Relaxed surfaces of Li4Ir7As6 (Im-3m)

Miller indices refer to the conventional cell with roughly a = 8.0 Å. A slab's termination, or an adsorbate's site, needn't be the most stable one. Unless it was free, the lattice is the bulk crystal's, which may come from another functional.

A (211) slab (18 As, 21 Ir and 12 Li atoms), relaxed in RPBE:
51
Lattice="7.0141 0 0 0 11.454 0 0 0 24.2394" pbc="T T F"
Li 3.431 3.05 7.339
As 3.816 5.791 7.512
As 6.128 1.907 7.743
As 6.102 9.536 7.811
Ir 5.847 4.299 8.174
Ir 5.917 7.122 8.241
Li 1.284 5.687 8.559
Li 0.914 11.449 8.82
Ir 1.032 2.828 8.851
Ir 1.014 8.615 8.897
Ir 4.807 11.446 8.911
Ir 3.503 7.174 9.617
Ir 3.508 4.291 9.652
As 3.197 9.671 9.718
As 3.184 1.746 9.758
As 5.523 5.701 10.142
Li 5.765 2.743 10.464
Li 5.762 8.682 10.49
As 6.121 0.003 10.915
As 1.475 3.946 11.065
As 1.49 7.476 11.081
Ir 1.185 1.424 11.292
Ir 1.164 9.997 11.293
Ir 3.507 2.844 12.12
Ir 0 5.71 12.12
Li 3.507 5.744 12.12
Ir 3.507 8.629 12.12
Li 3.507 11.436 12.12
Ir 5.829 1.424 12.947
Ir 5.85 9.997 12.946
As 5.539 3.946 13.174
As 5.524 7.476 13.158
As 0.893 0.003 13.325
Li 1.252 8.682 13.75
Li 1.249 2.743 13.776
As 1.491 5.701 14.097
As 3.83 1.746 14.481
As 3.817 9.671 14.522
Ir 3.506 4.291 14.588
Ir 3.511 7.174 14.623
Ir 6 8.615 15.342
Ir 2.207 11.446 15.329
Ir 5.982 2.828 15.389
Li 6.1 11.449 15.419
Li 5.73 5.687 15.681
Ir 1.097 7.122 15.998
Ir 1.167 4.299 16.066
As 0.912 9.536 16.429
As 0.886 1.907 16.497
As 3.198 5.791 16.727
Li 3.583 3.05 16.901

A (211) slab with C added as an adsorbate (18 As, 1 C, 21 Ir and 12 Li atoms), relaxed in RPBE with the first 33 atoms held:
52
Lattice="7.0141 0 0 0 11.454 0 0 0 24.2394" pbc="T T F"
Li 3.431 3.05 6.089
As 3.816 5.791 6.262
As 6.128 1.907 6.493
As 6.102 9.536 6.561
Ir 5.847 4.299 6.924
Ir 5.917 7.122 6.991
Li 1.284 5.687 7.309
Ir 1.032 2.828 7.601
Ir 1.014 8.615 7.647
Li 0.914 11.449 7.57
Ir 4.807 11.446 7.661
Ir 3.508 4.291 8.402
Ir 3.503 7.174 8.367
As 3.184 1.746 8.508
As 3.197 9.671 8.468
As 5.523 5.701 8.892
Li 5.765 2.743 9.214
Li 5.762 8.682 9.24
As 6.121 0.003 9.665
As 1.475 3.946 9.815
As 1.49 7.476 9.831
Ir 1.185 1.424 10.042
Ir 1.164 9.997 10.043
Ir 3.507 2.844 10.87
Ir 0 5.71 10.87
Li 3.507 5.744 10.87
Ir 3.507 8.629 10.87
Li 3.507 11.436 10.87
Ir 5.829 1.424 11.697
Ir 5.85 9.997 11.696
As 5.539 3.946 11.924
As 5.524 7.476 11.908
As 0.893 0.003 12.075
Li 1.248 2.735 12.505
Li 1.248 8.704 12.499
As 1.534 5.71 12.847
As 3.812 1.757 13.229
Ir 3.48 7.171 13.338
As 3.81 9.655 13.28
Ir 3.487 4.274 13.357
Ir 5.993 2.801 14.118
Ir 6.005 8.628 14.073
Ir 2.226 11.441 14.09
Li 6.064 11.437 14.16
Li 5.819 5.702 14.266
Ir 1.099 7.091 14.929
Ir 1.131 4.326 14.965
As 0.891 9.546 15.204
As 0.868 1.867 15.252
As 3.44 5.809 15.419
Li 3.588 3.036 15.681
C 0.424 5.716 16.01

A (211) slab with C added as an adsorbate (18 As, 1 C, 21 Ir and 12 Li atoms), relaxed in RPBE with the first 33 atoms held:
52
Lattice="7.0141 0 0 0 11.454 0 0 0 24.2394" pbc="T T F"
Li 3.431 3.05 6.089
As 3.816 5.791 6.262
As 6.128 1.907 6.493
As 6.102 9.536 6.561
Ir 5.847 4.299 6.924
Ir 5.917 7.122 6.991
Li 1.284 5.687 7.309
Ir 1.032 2.828 7.601
Ir 1.014 8.615 7.647
Li 0.914 11.449 7.57
Ir 4.807 11.446 7.661
Ir 3.508 4.291 8.402
Ir 3.503 7.174 8.367
As 3.184 1.746 8.508
As 3.197 9.671 8.468
As 5.523 5.701 8.892
Li 5.765 2.743 9.214
Li 5.762 8.682 9.24
As 6.121 0.003 9.665
As 1.475 3.946 9.815
As 1.49 7.476 9.831
Ir 1.185 1.424 10.042
Ir 1.164 9.997 10.043
Ir 3.507 2.844 10.87
Ir 0 5.71 10.87
Li 3.507 5.744 10.87
Ir 3.507 8.629 10.87
Li 3.507 11.436 10.87
Ir 5.829 1.424 11.697
Ir 5.85 9.997 11.696
As 5.539 3.946 11.924
As 5.524 7.476 11.908
As 0.893 0.003 12.075
Li 1.247 8.633 12.487
Li 1.235 2.672 12.603
As 1.452 5.661 12.886
As 3.819 1.722 13.231
As 3.819 9.628 13.247
Ir 3.464 4.26 13.334
Ir 3.531 7.121 13.347
Ir 5.991 8.614 14.085
Ir 2.282 11.383 14.097
Ir 5.877 2.886 14.156
Li 6.233 0.119 14.269
Li 5.76 5.733 14.481
Ir 1.135 7.092 14.767
Ir 1.243 4.12 14.887
As 0.941 9.473 15.143
C 0.249 2.46 15.322
As 3.18 5.832 15.508
Li 3.894 3.327 15.856
As 1.816 1.611 15.958
